Relaxed structures from a DFT study of C on B's site in BN (F-43m)

They can include metastable forms, forms that only their symmetry keeps from distorting, and reference structures, such as a clean host or a free molecule. Many lattices were held, and may come from another functional. Learned potentials proposed many of the starting structures, and made any amorphous part.

A supercell with the defect (107 B, 1 C and 108 N atoms, charge +1), relaxed in r2SCAN:
216
Lattice="0 10.8294 0 -10.8294 0 0 0 0 10.8294" pbc="T T T"
B -7.214 0 0
B -3.615 0 0
C 0 0 0
B -5.415 1.806 0
B -1.811 1.811 0.021
B -3.609 3.609 0.003
B 0 3.615 0
B -9.024 5.415 0
B -5.415 5.415 0
B -1.805 5.415 0
B -7.22 7.22 0.003
B 0 7.214 0
B -9.018 9.018 0.021
B -5.415 9.024 0
N -9.96 0.869 0.869
N -6.318 0.901 0.901
N -2.707 0.904 0.904
N -8.132 2.697 0.899
N -4.512 2.707 0.903
N -0.904 2.707 0.904
N -9.928 4.511 0.901
N -6.32 4.51 0.902
N -2.707 4.512 0.903
N -8.123 6.317 0.903
N -4.51 6.319 0.902
N -0.902 6.318 0.901
N -9.925 8.123 0.904
N -6.317 8.122 0.903
N -2.697 8.132 0.899
N -8.123 9.925 0.904
N -4.511 9.928 0.901
N -0.87 9.96 0.87
B -5.415 0 1.805
B -1.811 0.021 1.811
B -7.221 1.803 1.802
B -3.615 1.81 1.809
B -0.021 1.811 1.811
B -9.027 3.609 1.802
B -5.416 3.61 1.805
B -1.81 3.616 1.81
B -7.219 5.413 1.805
B -3.61 5.416 1.805
B 0 5.415 1.805
B -9.02 7.214 1.81
B -5.413 7.219 1.805
B -1.803 7.221 1.802
B -10.808 9.018 1.811
B -7.214 9.02 1.81
B -3.609 9.027 1.802
B -9.018 10.808 1.811
N -8.132 0.899 2.697
N -4.512 0.903 2.707
N -0.904 0.904 2.707
N -9.93 2.697 2.697
N -6.32 2.705 2.705
N -2.709 2.708 2.709
N -8.124 4.509 2.705
N -4.513 4.513 2.707
N -0.903 4.512 2.707
N -9.927 6.317 2.707
N -6.317 6.316 2.707
N -2.705 6.32 2.705
N -8.121 8.121 2.708
N -4.509 8.124 2.705
N -0.899 8.132 2.697
N -9.925 9.925 2.707
N -6.317 9.927 2.707
N -2.697 9.93 2.697
B -3.609 0.003 3.609
B 0 0 3.615
B -9.027 1.803 3.608
B -5.416 1.805 3.61
B -1.81 1.81 3.615
B -7.22 3.609 3.609
B -3.612 3.612 3.612
B -0.003 3.609 3.609
B -9.024 5.413 3.61
B -5.415 5.415 3.61
B -1.805 5.416 3.61
B -10.826 7.22 3.609
B -7.217 7.217 3.612
B -3.609 7.22 3.609
B -9.02 9.02 3.615
B -5.413 9.024 3.61
B -1.803 9.027 3.608
B -7.22 10.826 3.609
N -9.928 0.901 4.511
N -6.32 0.902 4.51
N -2.707 0.903 4.512
N -8.124 2.705 4.509
N -4.513 2.707 4.513
N -0.903 2.707 4.512
N -9.928 4.51 4.51
N -6.318 4.511 4.511
N -2.707 4.512 4.513
N -8.123 6.317 4.513
N -4.512 6.318 4.511
N -0.902 6.319 4.51
N -9.927 8.122 4.512
N -6.317 8.122 4.513
N -2.705 8.124 4.509
N -8.123 9.927 4.512
N -4.51 9.927 4.51
N -0.902 9.928 4.511
B -9.024 0 5.414
B -5.415 0 5.414
B -1.805 0 5.414
B -7.219 1.805 5.413
B -3.61 1.805 5.416
B 0 1.806 5.414
B -9.024 3.61 5.413
B -5.415 3.61 5.414
B -1.805 3.61 5.416
B -7.219 5.415 5.414
B -3.61 5.415 5.414
B 0 5.415 5.414
B -9.024 7.219 5.416
B -5.415 7.219 5.414
B -1.805 7.219 5.413
B -7.219 9.024 5.416
B -3.61 9.024 5.413
B 0 9.024 5.414
N -8.123 0.903 6.317
N -4.51 0.902 6.319
N -0.901 0.901 6.318
N -9.927 2.707 6.317
N -6.317 2.707 6.317
N -2.705 2.705 6.32
N -8.123 4.513 6.317
N -4.512 4.511 6.318
N -0.902 4.51 6.319
N -9.928 6.319 6.319
N -6.318 6.318 6.318
N -2.707 6.316 6.317
N -8.124 8.124 6.32
N -4.513 8.122 6.317
N -0.903 8.122 6.317
N -9.928 9.928 6.318
N -6.32 9.927 6.319
N -2.707 9.927 6.317
B -7.22 0.003 7.22
B 0 0 7.214
B -9.02 1.81 7.214
B -5.413 1.805 7.219
B -1.802 1.803 7.22
B -10.826 3.609 7.22
B -7.217 3.612 7.217
B -3.609 3.609 7.22
B -9.024 5.416 7.219
B -5.415 5.415 7.219
B -1.805 5.413 7.219
B -7.22 7.22 7.22
B -3.612 7.217 7.217
B -0.003 7.22 7.22
B -9.027 9.027 7.221
B -5.416 9.024 7.219
B -1.81 9.02 7.214
B -3.609 10.826 7.22
N -9.925 0.904 8.123
N -6.317 0.903 8.123
N -2.697 0.899 8.132
N -8.121 2.708 8.121
N -4.509 2.705 8.124
N -0.899 2.697 8.132
N -9.927 4.512 8.123
N -6.317 4.513 8.122
N -2.705 4.509 8.124
N -8.124 6.32 8.124
N -4.513 6.316 8.122
N -0.903 6.317 8.123
N -9.93 8.132 8.132
N -6.32 8.124 8.124
N -2.709 8.121 8.121
N -8.132 9.93 8.132
N -4.512 9.927 8.123
N -0.904 9.925 8.123
B -9.018 0.021 9.018
B -5.415 0 9.024
B -10.808 1.811 9.018
B -7.214 1.81 9.019
B -3.609 1.803 9.027
B -9.02 3.616 9.019
B -5.413 3.61 9.024
B -1.802 3.609 9.027
B -7.219 5.416 9.024
B -3.61 5.413 9.024
B 0 5.415 9.024
B -9.027 7.221 9.027
B -5.416 7.219 9.024
B -1.81 7.214 9.019
B -7.221 9.027 9.027
B -3.615 9.02 9.019
B -0.021 9.018 9.018
B -1.811 10.808 9.018
N -8.123 0.904 9.925
N -4.511 0.901 9.928
N -9.925 2.707 9.925
N -6.317 2.707 9.927
N -2.697 2.697 9.93
N -8.123 4.512 9.927
N -4.51 4.51 9.928
N -0.901 4.511 9.928
N -9.928 6.318 9.928
N -6.32 6.319 9.928
N -2.707 6.317 9.927
N -8.132 8.132 9.93
N -4.512 8.122 9.927
N -0.904 8.123 9.925
N -6.319 9.928 9.928
N -2.707 9.925 9.925
N -0.87 0.869 9.96
N -9.96 9.96 9.96
B -9.018 1.811 10.808
B -7.22 3.609 10.826
B -3.609 7.22 10.826
B -1.811 9.018 10.808
